Relaxed structures from a DFT study of an O vacancy near the interface of amorphous HfO2 on amorphous SiO2

They can include metastable forms and reference structures, such as a clean host or a free molecule. Learned potentials proposed many of the starting structures, and made any amorphous part.

A reaction's end (HHf40O149Si35, charge +1), relaxed in r2SCAN:
225
Lattice="11 0 0 0 11 0 0 0 24.3671" pbc="T T T"
O 7.044 3.703 0.072
Hf 8.05 7.364 0.142
Si 7.991 2.379 0.171
Hf 3.322 10.751 0.226
O 1.209 3.259 0.574
O 0.821 8.709 0.566
O 7.024 1.268 0.925
Hf 4.349 7.597 0.899
O 9.31 2.801 1.069
Hf 10.614 4.613 1.13
O 6.26 8.018 1.23
O 1.634 0.256 1.274
O 9.06 8.719 1.397
Hf 10.818 10.367 1.357
O 8.73 5.85 1.509
Hf 7.26 10.088 1.469
O 3.988 0.884 1.884
O 3.451 9.275 1.88
O 9.017 0.141 1.962
Hf 2.232 2.081 2.07
O 0.688 5.838 2.274
O 4.17 3.379 2.523
O 3.464 6.698 2.479
Hf 5.66 1.954 2.689
O 0.159 1.376 2.948
O 5.849 10.795 2.928
O 7.372 3.031 2.977
O 0.212 9.112 3.003
Hf 9.239 1.888 3.065
O 9.823 4.112 3.216
Hf 7.918 4.975 3.206
Hf 1.644 7.611 3.207
O 7.553 9.121 3.292
O 1.524 3.424 3.422
Hf 9.347 8.268 3.397
Hf 3.748 10.447 3.505
Hf 4.027 5.081 3.668
O 5.998 5.505 3.652
O 2.534 0.971 3.934
O 8.136 0.608 4.316
Hf 0.406 4.936 4.316
O 8.362 6.653 4.362
O 10.924 7.056 4.376
O 2.775 8.735 4.466
O 5.331 1.694 4.621
O 2.2 5.952 4.59
Hf 6.689 10.057 4.838
Hf 1.096 1.913 4.998
O 9.97 2.295 5.169
O 4.702 10.172 5.242
O 3.905 3.894 5.341
O 9.287 9.082 5.312
O 7.643 4.406 5.485
O 6.184 8.173 5.513
O 4.489 6.302 5.567
Hf 6.548 6.197 5.713
O 0.257 0.11 5.782
O 1.288 3.827 5.828
Hf 9.148 0.321 5.976
O 10.18 5.227 6.022
Hf 4.129 8.354 6.11
Hf 9.834 7.219 6.164
Hf 4.444 2.19 6.324
O 2.428 1.614 6.621
Hf 9.072 3.562 6.6
Hf 2.743 5.146 6.571
O 8.29 1.736 7.114
O 8.069 6.8 7.072
O 0.421 7.991 7.127
Hf 0.784 10.002 7.328
O 3.121 7.03 7.418
O 2.713 9.746 7.375
O 4.934 0.553 7.539
O 5.891 2.923 7.593
H 8.758 9.601 7.748
O 9.537 10.184 7.826
O 3.391 3.678 7.95
O 5.055 8.756 7.899
O 10.948 3.064 7.988
O 1.25 5.483 8.04
O 5.828 5.789 8.056
Hf 6.729 1.081 8.312
Hf 1.79 2.26 8.462
O 8.749 4.224 8.512
O 0.633 0.526 8.647
Hf 1.679 7.383 8.797
Hf 4.031 10.324 8.948
Hf 7.79 6.052 8.954
Hf 5.079 4.046 9.225
Hf 10.802 4.628 9.239
O 9.786 6.49 9.265
Hf 4.909 7.373 9.339
O 3.225 1.219 9.477
O 0.426 8.966 9.514
O 6.117 10.469 9.602
O 8.455 1.23 9.685
O 3.183 8.477 9.663
O 6.949 7.639 9.784
O 3.78 5.792 9.895
Hf 10.039 10.923 9.861
O 5.948 2.228 10.036
O 6.825 4.687 10.22
O 1.356 3.525 10.263
O 1.07 6.285 10.512
Hf 7.946 3.009 10.632
O 9.051 9.296 10.64
O 9.829 3.723 10.926
Hf 10.414 7.709 10.881
O 3.963 3.635 10.981
Hf 7.043 9.364 11.03
O 3.897 10.569 11.235
O 10.82 0.869 11.303
O 5.123 8.316 11.282
Hf 4.143 1.659 11.373
Hf 2.587 5.075 11.453
Hf 0.271 2.655 11.934
O 8.991 6.67 11.894
O 7.379 10.936 12.147
Si 4.181 9.296 12.195
O 2.352 1.896 12.338
O 7.784 2.497 12.478
O 0.34 7.988 12.562
O 5.388 1.54 12.867
O 1.057 4.372 12.961
O 3.502 5.917 12.98
O 7.275 8.226 12.986
O 2.932 8.703 13.019
Si 6.963 1.206 13.051
Si 8.412 7.072 13.328
O 5.241 9.748 13.372
O 0.339 1.971 13.817
Si 1.856 1.451 13.861
O 1.975 10.878 13.99
Si 0.067 7.662 14.116
O 9.675 4.187 14.241
O 7.725 5.87 14.15
Si 6.171 8.684 14.158
O 9.463 7.822 14.313
Si 0.267 4.605 14.423
Si 4.331 6.05 14.361
O 5.364 7.322 14.402
Si 2.318 9.374 14.381
O 7.378 0.929 14.585
O 5.079 4.622 14.585
O 0.458 6.189 14.605
O 2.829 2.189 14.889
O 0.982 8.685 14.95
Si 8.424 4.771 15.13
O 7.043 9.402 15.312
O 3.421 9.338 15.555
O 7.239 3.821 15.73
O 3.47 6.303 15.728
O 0.736 3.941 15.814
Si 7.656 10.878 15.761
Si 5.621 3.926 15.957
O 9.215 10.954 16.228
O 4.968 2.47 16.273
Si 3.415 2.027 16.389
O 9.162 5.457 16.39
O 0.315 1.483 16.837
O 3.097 0.542 16.908
Si 3.371 9.97 17.045
O 6.855 0.298 17.089
Si 0.911 2.993 17.112
O 5.083 4.848 17.197
Si 4.201 6.223 17.186
Si 10.016 0.699 17.441
O 2.515 2.962 17.363
O 5.305 7.381 17.438
O 4.78 9.864 17.737
Si 8.945 5.748 17.96
O 2.369 9.102 17.965
O 9.158 1.851 18.225
O 7.619 6.58 18.156
Si 6.18 10.394 18.224
O 3.086 6.498 18.328
O 0.171 3.516 18.462
O 10.204 6.588 18.499
Si 6.443 7.539 18.582
O 7.02 9.054 18.575
O 10.383 10.616 18.594
O 8.721 4.378 18.775
Si 2.602 7.896 19.035
Si 9.7 3.14 19.059
O 5.969 0.286 19.531
O 1.222 7.626 19.764
Si 10.677 7.255 19.883
O 5.912 7.108 20.057
Si 9.9 10.23 20.099
O 3.661 8.384 20.178
O 9.87 8.621 20.226
O 8.43 10.804 20.429
Si 7.026 0.545 20.704
O 9.69 2.891 20.674
O 7.209 2.134 20.808
O 10.473 6.182 21.09
Si 4.733 7.56 21.075
O 10.922 10.902 21.17
Si 8.376 2.883 21.629
O 3.942 6.293 21.702
O 7.837 4.354 22.016
O 6.359 0 22.062
O 5.42 8.512 22.222
Si 0.437 0.33 22.63
O 1.004 1.867 22.604
Si 10.67 6.58 22.649
O 1.046 7.499 22.622
O 5.215 4.234 22.655
O 2.605 4.114 22.785
Si 3.887 5.148 22.865
O 8.558 2.062 23.038
Si 6.146 9.735 23.005
O 1.741 10.28 22.959
Si 6.698 4.644 23.143
O 9.436 7.453 23.152
Si 1.984 2.801 23.514
Si 1.606 8.672 23.544
O 6.774 6.175 23.57
O 10.778 5.327 23.686
O 10.453 0.021 23.847
O 3.204 8.614 23.849
O 7.514 9.338 23.786
O 3.108 1.794 24.12
O 3.942 5.92 24.28
O 5.279 10.254 24.299

A reaction's end (HHf40O149Si35, charge +1), relaxed in r2SCAN:
225
Lattice="11 0 0 0 11 0 0 0 24.3671" pbc="T T T"
O 7.067 3.733 0.078
Hf 8.064 7.388 0.126
Si 8.004 2.402 0.183
Hf 3.338 10.767 0.245
O 1.216 3.282 0.573
O 0.852 8.73 0.59
O 7.028 1.294 0.93
Hf 4.358 7.618 0.902
O 9.316 2.829 1.087
Hf 10.634 4.618 1.154
O 6.267 8.028 1.196
O 1.651 0.276 1.281
O 9.098 8.752 1.36
Hf 7.279 10.115 1.444
Hf 10.83 10.391 1.37
O 8.734 5.916 1.547
O 4.019 0.899 1.894
O 3.492 9.317 1.902
O 9.024 0.165 1.953
Hf 2.252 2.103 2.067
O 0.677 5.885 2.291
O 4.178 3.401 2.514
O 3.453 6.729 2.479
Hf 5.67 1.973 2.707
O 0.169 1.408 2.938
O 7.38 3.034 2.997
O 0.203 9.123 3.016
O 5.885 10.801 2.957
Hf 9.237 1.887 3.094
O 9.821 4.137 3.231
Hf 7.911 4.991 3.207
Hf 1.645 7.641 3.23
O 7.56 9.068 3.217
Hf 9.354 8.221 3.347
O 1.53 3.467 3.403
Hf 3.801 10.482 3.53
Hf 4.011 5.108 3.645
O 5.983 5.503 3.657
O 2.55 0.987 3.921
O 8.159 0.585 4.316
Hf 0.389 4.976 4.332
O 8.355 6.636 4.378
O 10.918 7.089 4.406
O 2.819 8.771 4.475
O 5.267 1.718 4.628
O 2.191 5.995 4.596
Hf 6.795 9.983 4.808
Hf 1.097 1.942 4.967
O 9.978 2.3 5.175
O 3.868 3.923 5.306
O 9.188 9.076 5.262
O 4.79 10.169 5.293
O 7.622 4.381 5.497
O 6.181 8.131 5.508
O 4.473 6.286 5.588
O 0.291 0.114 5.656
Hf 6.539 6.165 5.741
O 1.27 3.857 5.816
Hf 9.159 0.29 6.04
O 10.157 5.264 6.035
Hf 4.125 8.319 6.126
Hf 9.791 7.273 6.186
Hf 4.404 2.305 6.318
O 2.441 1.642 6.602
Hf 9.085 3.567 6.585
Hf 2.721 5.168 6.582
H 4.946 10.85 6.608
O 8.267 1.748 7.099
O 8.048 6.77 7.086
O 0.426 8.026 7.109
Hf 0.799 10.061 7.22
O 4.911 0.462 7.404
O 2.76 9.717 7.352
O 3.14 7.02 7.469
O 5.854 2.844 7.649
O 9.759 10.322 7.758
O 3.407 3.71 7.924
O 5.053 8.756 7.913
O 10.984 3.018 7.99
O 1.226 5.501 8.02
O 5.826 5.755 8.062
Hf 6.783 1.062 8.328
Hf 1.818 2.227 8.49
O 8.769 4.199 8.505
O 0.893 0.445 8.695
Hf 1.625 7.399 8.785
Hf 7.794 6.028 8.968
Hf 3.96 10.264 9.004
Hf 10.811 4.602 9.232
Hf 5.08 4.02 9.276
O 9.788 6.467 9.264
Hf 4.893 7.34 9.33
O 3.408 1.259 9.418
O 8.43 1.169 9.645
O 0.397 8.936 9.571
O 6.052 10.475 9.593
O 3.149 8.457 9.677
Hf 10.077 10.787 9.728
O 6.919 7.598 9.796
O 3.808 5.756 9.933
O 5.975 2.214 10.08
O 1.382 3.506 10.247
O 6.846 4.646 10.218
O 1.068 6.262 10.499
Hf 7.978 2.958 10.616
O 9.035 9.26 10.64
O 9.847 3.715 10.913
Hf 10.392 7.667 10.903
O 3.963 3.61 11.017
Hf 7.03 9.354 10.996
O 10.805 0.895 11.134
O 5.099 8.325 11.265
O 3.826 10.552 11.252
Hf 4.185 1.637 11.382
Hf 2.572 5.053 11.468
Hf 0.275 2.597 11.898
O 8.963 6.63 11.901
O 7.345 10.904 12.137
Si 4.154 9.278 12.203
O 2.359 1.855 12.314
O 7.831 2.453 12.466
O 0.339 7.938 12.572
O 5.413 1.538 12.889
Si 6.986 1.184 13.048
O 1.042 4.343 12.955
O 3.481 5.896 12.995
O 7.255 8.211 12.97
O 2.923 8.656 13.033
Si 8.387 7.056 13.331
O 5.213 9.738 13.376
Si 1.856 1.412 13.835
O 0.328 1.897 13.771
O 1.998 10.842 13.989
Si 0.053 7.633 14.126
Si 6.155 8.671 14.144
O 9.655 4.172 14.242
O 7.706 5.863 14.171
O 9.448 7.806 14.307
Si 0.249 4.579 14.41
Si 4.32 6.036 14.368
O 5.35 7.31 14.392
Si 2.313 9.336 14.394
O 7.421 0.902 14.573
O 5.074 4.612 14.589
O 0.441 6.161 14.619
O 2.812 2.168 14.869
O 0.967 8.661 14.957
Si 8.413 4.759 15.14
O 7.033 9.38 15.299
O 3.413 9.296 15.573
O 7.232 3.803 15.736
O 3.47 6.29 15.74
O 0.718 3.894 15.791
Si 7.652 10.849 15.756
Si 5.614 3.912 15.959
O 4.954 2.457 16.26
O 9.199 10.906 16.261
Si 3.403 2.008 16.367
O 9.152 5.444 16.402
O 0.301 1.449 16.832
O 3.099 0.52 16.887
O 6.811 0.287 17.054
Si 0.898 2.961 17.097
Si 3.362 9.95 17.054
O 5.082 4.832 17.204
Si 4.213 6.215 17.192
O 2.502 2.935 17.346
O 5.329 7.366 17.425
Si 10.01 0.668 17.453
O 4.758 9.845 17.779
Si 8.948 5.728 17.974
O 2.351 9.096 17.977
O 9.151 1.821 18.238
O 7.635 6.575 18.192
Si 6.17 10.39 18.213
O 3.11 6.503 18.343
O 0.164 3.491 18.447
O 10.214 6.557 18.517
Si 6.454 7.542 18.579
O 7.03 9.058 18.551
O 10.394 10.597 18.612
O 8.718 4.353 18.78
Si 2.605 7.894 19.047
Si 9.7 3.116 19.059
O 5.992 0.295 19.516
O 1.23 7.603 19.776
Si 10.686 7.235 19.896
O 5.911 7.133 20.056
Si 9.911 10.213 20.116
O 3.653 8.396 20.194
O 9.882 8.604 20.239
O 8.438 10.785 20.448
Si 7.04 0.543 20.697
O 9.708 2.877 20.678
O 7.231 2.129 20.808
O 10.495 6.17 21.112
Si 4.736 7.575 21.08
O 10.932 10.894 21.184
Si 8.393 2.878 21.634
O 3.955 6.303 21.71
O 6.348 0.011 22.049
O 7.854 4.352 22.007
O 5.422 8.524 22.231
Si 0.455 0.338 22.637
O 1.027 1.874 22.606
O 1.065 7.505 22.646
O 5.234 4.245 22.659
Si 10.685 6.592 22.665
O 2.622 4.128 22.793
Si 3.907 5.16 22.873
Si 6.149 9.751 23.001
O 1.758 10.291 22.968
O 8.569 2.072 23.052
Si 6.721 4.657 23.135
O 9.455 7.483 23.142
Si 1.998 2.817 23.519
O 6.808 6.191 23.543
Si 1.622 8.687 23.56
O 10.772 5.349 23.717
O 7.527 9.364 23.771
O 10.472 0.037 23.857
O 3.221 8.634 23.863
O 3.119 1.82 24.148
O 3.968 5.933 24.288
O 5.298 10.28 24.302

A reaction's end (HHf40O149Si35, charge +1), relaxed in r2SCAN:
225
Lattice="11 0 0 0 11 0 0 0 24.3671" pbc="T T T"
O 7.045 3.686 0.081
Hf 8.041 7.343 0.147
Si 8.002 2.367 0.179
Hf 3.321 10.75 0.221
O 1.205 3.261 0.579
O 0.823 8.72 0.596
O 7.031 1.249 0.913
Hf 4.336 7.591 0.888
O 9.309 2.784 1.096
Hf 10.604 4.599 1.149
O 6.246 8.01 1.202
O 1.647 0.254 1.292
O 9.054 8.709 1.392
Hf 7.258 10.078 1.434
Hf 10.822 10.386 1.397
O 8.723 5.837 1.525
O 3.995 0.885 1.876
O 3.466 9.279 1.869
O 8.996 0.119 2.01
Hf 2.237 2.09 2.07
O 0.655 5.843 2.296
O 4.157 3.379 2.517
O 3.448 6.7 2.473
Hf 5.65 1.955 2.684
O 0.144 1.357 2.944
O 5.859 10.784 2.915
O 7.374 3 2.988
O 0.193 9.106 3.022
Hf 9.226 1.86 3.111
Hf 7.911 4.954 3.223
Hf 1.634 7.608 3.221
O 7.512 9.056 3.25
O 9.815 4.09 3.251
O 1.504 3.426 3.424
Hf 9.337 8.242 3.392
Hf 3.732 10.448 3.495
O 5.991 5.49 3.644
Hf 4.019 5.086 3.665
O 2.54 0.988 3.928
Hf 0.385 4.949 4.343
O 8.136 0.553 4.388
O 8.351 6.638 4.364
O 10.907 7.067 4.409
O 2.771 8.745 4.458
O 5.329 1.702 4.612
O 2.189 5.962 4.588
Hf 6.713 10.035 4.76
Hf 1.122 1.936 5.006
O 9.978 2.253 5.208
O 4.734 10.155 5.191
O 3.901 3.898 5.328
O 9.233 9.09 5.295
O 7.635 4.387 5.483
O 6.191 8.165 5.491
O 4.487 6.306 5.562
Hf 6.549 6.197 5.713
O 0.309 0.114 5.753
O 1.282 3.845 5.832
Hf 9.242 0.264 6.047
O 10.154 5.237 6.05
Hf 4.138 8.37 6.113
Hf 9.829 7.249 6.208
Hf 4.468 2.211 6.332
O 2.465 1.643 6.618
Hf 9.053 3.543 6.612
Hf 2.756 5.161 6.574
H 7.416 10.5 6.573
O 8.236 1.706 7.088
O 8.054 6.783 7.071
O 0.456 8.007 7.118
O 2.779 9.761 7.328
Hf 0.81 10.034 7.34
O 3.153 7.035 7.434
O 5.028 0.544 7.477
O 5.888 2.963 7.624
O 9.727 10.335 7.791
O 3.412 3.72 7.947
O 5.096 8.771 7.887
O 10.964 3.028 8
O 1.257 5.492 8.024
O 5.828 5.801 8.075
Hf 6.718 1.166 8.404
Hf 1.83 2.265 8.489
O 8.753 4.212 8.518
O 0.863 0.494 8.735
Hf 1.691 7.388 8.799
Hf 4.048 10.345 8.908
Hf 7.799 6.066 8.964
Hf 5.08 4.087 9.248
Hf 10.821 4.628 9.221
O 9.801 6.494 9.234
Hf 4.916 7.395 9.334
O 3.381 1.295 9.44
O 0.443 8.95 9.516
O 3.197 8.514 9.639
O 6.129 10.501 9.599
O 8.467 1.266 9.684
O 6.956 7.652 9.783
Hf 10.045 10.899 9.76
O 3.785 5.817 9.912
O 5.997 2.265 10.051
O 6.844 4.709 10.238
O 1.383 3.532 10.254
O 1.075 6.28 10.499
Hf 7.993 3.045 10.65
O 9.073 9.316 10.642
O 9.862 3.771 10.93
Hf 10.416 7.712 10.866
O 3.982 3.656 11.006
Hf 7.065 9.379 11.016
O 10.822 0.914 11.204
O 3.891 10.593 11.227
O 5.131 8.347 11.269
Hf 4.159 1.673 11.386
Hf 2.586 5.085 11.466
Hf 0.281 2.642 11.914
O 8.972 6.678 11.861
O 7.381 10.941 12.148
Si 4.183 9.319 12.183
O 2.362 1.893 12.33
O 7.829 2.501 12.488
O 0.352 7.949 12.547
O 5.421 1.567 12.867
O 1.072 4.372 12.966
O 3.502 5.936 12.987
O 7.271 8.234 12.973
O 2.934 8.712 13
Si 6.992 1.217 13.052
Si 8.405 7.072 13.303
O 5.235 9.761 13.374
O 0.338 1.954 13.795
Si 1.858 1.45 13.852
O 1.992 10.88 13.99
O 7.726 5.867 14.128
Si 0.069 7.648 14.103
Si 6.171 8.694 14.147
O 9.679 4.191 14.239
O 9.463 7.814 14.286
Si 0.273 4.601 14.421
Si 4.336 6.06 14.364
O 5.371 7.331 14.402
Si 2.319 9.37 14.367
O 7.403 0.933 14.586
O 5.081 4.63 14.582
O 0.462 6.185 14.619
O 2.825 2.198 14.881
O 0.975 8.688 14.926
Si 8.425 4.778 15.12
O 7.05 9.404 15.302
O 3.413 9.319 15.55
O 7.241 3.827 15.722
O 3.476 6.307 15.731
O 0.732 3.927 15.811
Si 7.667 10.874 15.759
Si 5.623 3.928 15.95
O 9.222 10.937 16.24
O 4.968 2.47 16.261
Si 3.416 2.026 16.378
O 9.154 5.474 16.382
O 0.318 1.471 16.841
O 3.099 0.535 16.885
Si 3.369 9.963 17.034
O 6.857 0.296 17.082
Si 0.912 2.983 17.111
O 5.085 4.845 17.195
Si 4.205 6.221 17.189
Si 10.021 0.688 17.45
O 2.517 2.953 17.36
O 5.31 7.376 17.445
O 4.781 9.862 17.723
Si 8.949 5.747 17.955
O 2.371 9.101 17.966
O 9.16 1.84 18.23
O 7.631 6.588 18.169
Si 6.176 10.396 18.216
O 3.087 6.495 18.329
O 0.173 3.507 18.461
O 10.214 6.573 18.505
Si 6.446 7.538 18.588
O 7.014 9.057 18.581
O 10.392 10.611 18.609
O 8.721 4.37 18.759
Si 2.602 7.894 19.035
Si 9.7 3.135 19.055
O 5.963 0.296 19.517
O 1.224 7.625 19.77
Si 10.681 7.244 19.89
O 5.915 7.102 20.061
Si 9.894 10.218 20.107
O 3.663 8.378 20.178
O 9.869 8.609 20.23
O 8.419 10.79 20.42
Si 7.019 0.537 20.694
O 9.686 2.894 20.672
O 7.21 2.123 20.819
O 10.483 6.171 21.098
Si 4.73 7.546 21.074
O 10.893 10.891 21.199
Si 8.377 2.877 21.634
O 3.941 6.274 21.694
O 7.827 4.344 22.021
O 6.346 10.981 22.044
O 5.41 8.492 22.231
O 0.982 1.865 22.616
O 1.028 7.498 22.649
Si 0.414 0.329 22.654
O 5.204 4.216 22.669
Si 10.66 6.568 22.66
O 2.592 4.106 22.778
Si 3.878 5.136 22.862
O 8.575 2.064 23.045
Si 6.14 9.721 22.995
O 1.721 10.281 22.976
O 9.416 7.436 23.148
Si 6.69 4.625 23.151
Si 1.971 2.8 23.516
O 6.762 6.155 23.581
Si 1.59 8.674 23.564
O 10.764 5.32 23.706
O 3.193 8.616 23.845
O 7.513 9.328 23.772
O 10.442 0.029 23.885
O 3.097 1.794 24.12
O 3.922 5.913 24.274
O 5.28 10.253 24.29

A reaction's end (HHf40O149Si35, charge +1), relaxed in r2SCAN:
225
Lattice="11 0 0 0 11 0 0 0 24.3671" pbc="T T T"
O 7.069 3.723 0.082
Hf 8.051 7.376 0.133
Si 8.013 2.4 0.186
Hf 3.33 10.756 0.243
O 0.836 8.713 0.534
O 1.223 3.28 0.568
O 7.05 1.285 0.941
Hf 4.357 7.589 0.905
O 9.33 2.831 1.083
Hf 10.64 4.62 1.139
O 6.263 8.026 1.213
O 1.641 0.269 1.297
O 9.087 8.754 1.347
Hf 10.833 10.357 1.314
Hf 7.285 10.116 1.456
O 8.747 5.926 1.572
O 9.062 0.166 1.949
O 4.016 0.883 1.886
O 3.441 9.267 1.889
Hf 2.276 2.111 2.069
O 0.697 5.874 2.27
O 4.214 3.368 2.537
O 3.483 6.691 2.491
Hf 5.697 1.95 2.735
O 5.861 10.795 2.933
O 0.208 1.475 2.972
O 7.405 3.038 2.987
O 0.214 9.113 2.967
Hf 9.259 1.894 3.08
O 9.849 4.124 3.244
Hf 1.67 7.645 3.211
O 7.582 9.109 3.244
Hf 7.934 4.985 3.252
Hf 9.361 8.221 3.317
O 1.609 3.505 3.403
Hf 3.76 10.447 3.509
Hf 4.019 5.067 3.692
O 6.004 5.47 3.701
O 2.606 1.023 3.947
O 8.126 0.621 4.292
Hf 0.433 4.993 4.296
O 8.37 6.669 4.387
O 10.936 7.098 4.375
O 2.776 8.759 4.478
O 2.212 5.99 4.606
O 5.417 1.737 4.689
Hf 6.711 10.006 4.816
Hf 1.109 1.942 4.964
O 9.983 2.248 5.218
O 9.275 9.115 5.231
O 4.729 10.161 5.232
O 3.857 3.871 5.349
O 7.719 4.397 5.5
O 6.188 8.137 5.519
O 0.32 0.074 5.614
O 4.483 6.276 5.598
O 1.235 3.848 5.816
Hf 6.543 6.166 5.756
Hf 9.187 0.191 5.944
O 10.204 5.316 6.019
H 7.402 1.977 6.105
Hf 4.134 8.353 6.133
Hf 9.799 7.312 6.16
Hf 4.391 2.169 6.342
O 2.385 1.609 6.636
Hf 9.254 3.645 6.59
Hf 2.728 5.149 6.593
O 8.02 1.818 6.851
O 8.075 6.788 7.085
O 0.408 8.055 7.113
Hf 0.809 10.088 7.228
O 3.121 7.018 7.446
O 2.749 9.697 7.354
O 4.899 0.5 7.521
O 5.814 2.884 7.626
O 9.742 10.399 7.73
O 5.057 8.739 7.918
O 10.945 3.044 7.999
O 3.362 3.688 7.957
O 1.215 5.506 8.03
O 5.828 5.764 8.05
Hf 6.636 1.03 8.376
Hf 1.801 2.242 8.516
O 8.772 4.208 8.486
O 0.857 0.463 8.707
Hf 1.629 7.417 8.774
Hf 7.782 6.033 8.958
Hf 3.97 10.298 8.955
Hf 5.062 4.022 9.255
Hf 10.811 4.641 9.272
O 9.769 6.471 9.302
Hf 4.883 7.351 9.345
O 8.438 1.229 9.514
O 3.326 1.265 9.478
O 0.383 8.957 9.557
O 6.049 10.45 9.632
O 3.149 8.455 9.671
Hf 10.05 10.814 9.713
O 6.917 7.591 9.81
O 3.799 5.751 9.916
O 5.956 2.197 10.059
O 6.841 4.634 10.196
O 1.357 3.523 10.272
O 1.063 6.281 10.505
Hf 7.982 2.961 10.574
O 9.025 9.273 10.626
O 9.826 3.746 10.924
Hf 10.397 7.697 10.91
O 3.958 3.612 11.02
Hf 7.028 9.33 11.029
O 10.728 0.935 11.134
O 5.092 8.303 11.285
O 3.828 10.551 11.252
Hf 4.138 1.636 11.402
Hf 2.572 5.058 11.462
Hf 0.239 2.615 11.922
O 8.982 6.659 11.931
O 7.369 10.918 12.114
Si 4.151 9.28 12.201
O 2.321 1.857 12.329
O 7.827 2.46 12.428
O 0.33 7.993 12.586
O 5.412 1.539 12.874
Si 6.988 1.194 13.022
O 1.04 4.349 12.962
O 3.478 5.908 12.986
O 7.26 8.222 12.991
O 2.927 8.666 13.05
Si 8.399 7.075 13.357
O 5.223 9.747 13.364
O 0.298 1.898 13.789
Si 1.826 1.415 13.852
O 1.981 10.847 14.004
Si 0.053 7.661 14.136
O 9.653 4.178 14.233
O 7.711 5.881 14.189
Si 6.148 8.681 14.154
O 9.45 7.834 14.338
Si 0.245 4.598 14.411
Si 4.314 6.045 14.36
O 5.344 7.319 14.393
Si 2.32 9.346 14.408
O 7.417 0.913 14.552
O 5.068 4.62 14.579
O 0.433 6.179 14.607
O 2.789 2.176 14.878
O 0.982 8.664 14.983
Si 8.411 4.757 15.138
O 7.021 9.396 15.308
O 3.428 9.319 15.581
O 7.224 3.802 15.723
O 3.461 6.296 15.731
Si 7.639 10.871 15.746
O 0.713 3.918 15.794
Si 5.607 3.92 15.949
O 4.939 2.47 16.256
O 9.185 10.933 16.252
Si 3.39 2.02 16.373
O 9.158 5.419 16.406
O 0.29 1.472 16.83
O 3.089 0.533 16.899
O 6.793 0.31 17.041
Si 0.888 2.982 17.098
Si 3.361 9.964 17.066
O 5.086 4.848 17.193
Si 4.208 6.226 17.181
Si 9.999 0.687 17.447
O 2.492 2.951 17.352
O 5.314 7.389 17.411
O 4.747 9.868 17.808
Si 8.935 5.73 17.97
O 2.347 9.098 17.977
O 9.145 1.835 18.243
O 7.618 6.58 18.154
Si 6.173 10.408 18.21
O 3.107 6.503 18.335
O 0.152 3.512 18.447
O 10.197 6.568 18.507
O 7.034 9.071 18.527
Si 6.449 7.557 18.557
O 10.384 10.603 18.592
O 8.704 4.366 18.796
Si 2.599 7.892 19.042
Si 9.692 3.131 19.065
O 6.012 0.306 19.517
O 1.223 7.591 19.764
Si 10.677 7.237 19.886
O 5.913 7.148 20.036
Si 9.918 10.219 20.1
O 3.644 8.389 20.195
O 9.884 8.611 20.23
O 8.454 10.795 20.456
Si 7.051 0.546 20.705
O 9.71 2.886 20.682
O 7.234 2.133 20.821
O 10.472 6.171 21.099
Si 4.739 7.572 21.07
O 10.962 10.896 21.148
Si 8.399 2.884 21.641
O 3.971 6.29 21.697
O 7.858 4.357 22.019
O 6.358 0.005 22.051
O 5.426 8.519 22.221
Si 0.471 0.334 22.606
O 1.034 1.872 22.592
O 1.061 7.497 22.607
O 5.235 4.23 22.657
Si 10.677 6.588 22.651
O 2.625 4.117 22.778
Si 3.909 5.149 22.861
O 1.773 10.286 22.948
Si 6.145 9.745 23.002
O 8.579 2.073 23.056
Si 6.717 4.647 23.142
O 9.445 7.467 23.148
Si 1.999 2.811 23.514
Si 1.633 8.672 23.521
O 6.79 6.18 23.559
O 10.777 5.343 23.701
O 10.475 0.027 23.814
O 3.225 8.612 23.849
O 7.517 9.353 23.78
O 3.113 1.809 24.146
O 3.957 5.918 24.277
O 5.285 10.275 24.296
